Relaxed point defects in LuRu4B4 (I41/acd)

Each is one defect in a periodic cell, named by the atoms that it adds and removes. Nearby atoms may have rearranged, and its site needn't be the most stable one. Unless it was free, the lattice is the bulk crystal's, which may come from another functional.

One interstitial H atom (B16HLu4Ru16), relaxed in r2SCAN with the lattice free:
37
Lattice="0.0001 7.425 -0.0006 -7.4309 7.4249 -0.0006 -18.5774 18.5616 7.4879" pbc="T T T"
B -2.46 2.892 0.648
B -4.947 8.254 0.666
B -6.173 11.966 0.651
B -8.653 14.055 0.66
Ru -8.269 11.894 0.944
Ru -6.563 6.689 0.959
Ru -2.854 8.176 0.96
Ru -4.556 10.402 0.953
Lu -7.412 9.278 1.844
Lu -11.113 12.992 1.881
Ru -10.026 10.127 2.792
Ru -8.526 13.869 2.8
Ru -12.249 15.859 2.802
Ru -13.707 19.588 2.785
B -8.639 11.812 3.033
B -13.812 14.25 3.097
B -10.112 15.449 3.088
B -12.154 17.955 3.097
H -14.726 18.579 3.762
B -13.813 15.463 4.405
B -12.153 19.183 4.406
B -17.544 21.689 4.414
B -16.07 17.901 4.47
Ru -12.249 13.855 4.701
Ru -13.707 17.55 4.717
Ru -17.457 19.586 4.711
Ru -15.957 23.269 4.702
Lu -18.544 24.147 5.622
Lu -14.843 20.436 5.66
Ru -17.716 21.537 6.543
Ru -21.425 23.024 6.543
Ru -19.418 26.737 6.549
Ru -23.131 25.244 6.558
B -19.809 21.459 6.836
B -23.515 30.508 6.841
B -17.322 19.396 6.856
B -21.035 25.172 6.851
